Relaxed surfaces of CsYP2Se6 (P312)

Miller indices refer to the conventional cell with roughly a = 6.9 Å, c = 8.7 Å. A slab's termination, or an adsorbate's site, needn't be the most stable one. Unless it was free, the lattice is the bulk crystal's, which may come from another functional.

A (0001) slab (4 Cs, 8 P, 24 Se and 4 Y atoms), relaxed in r2SCAN+rVV10:
40
Lattice="6.8489 0 0 0 11.8627 0 0 0 33.5405" pbc="T T F"
Cs 0.027 7.721 8.654
Se 5.033 4.5 10.443
Se 1.582 5.407 10.586
Se 4.003 8.024 10.574
Se 1.012 1.676 10.915
Se 4.615 0.086 10.987
Se 0.857 9.972 11.146
P 3.602 5.956 11.227
P 6.693 11.852 11.641
Y 0.139 3.876 12.475
Y 3.31 9.98 12.581
P 3.618 5.922 13.501
P 6.709 0.036 13.906
Se 2.46 4.168 14.088
Se 5.707 5.819 14.112
Se 2.67 7.749 14.22
Se 6.185 2.073 14.529
Se 5.271 10.402 14.614
Se 1.883 11.384 14.594
Cs 0.111 7.956 16.742
Cs 3.314 2.025 16.799
Se 5.002 4.471 18.926
Se 1.541 5.452 18.947
Se 4.089 8.005 19.011
Se 0.755 1.818 19.321
Se 4.566 11.75 19.429
Se 0.964 10.099 19.452
P 3.565 5.968 19.635
P 6.655 11.853 20.04
Y 0.114 4.049 20.959
Y 3.285 9.807 21.065
P 3.581 5.921 21.9
P 6.672 0.024 22.313
Se 2.567 4.041 22.394
Se 5.658 6.018 22.554
Se 2.412 7.608 22.626
Se 6.27 2.092 22.967
Se 1.842 11.338 22.955
Se 5.24 10.431 23.098
Cs 3.398 1.79 24.887
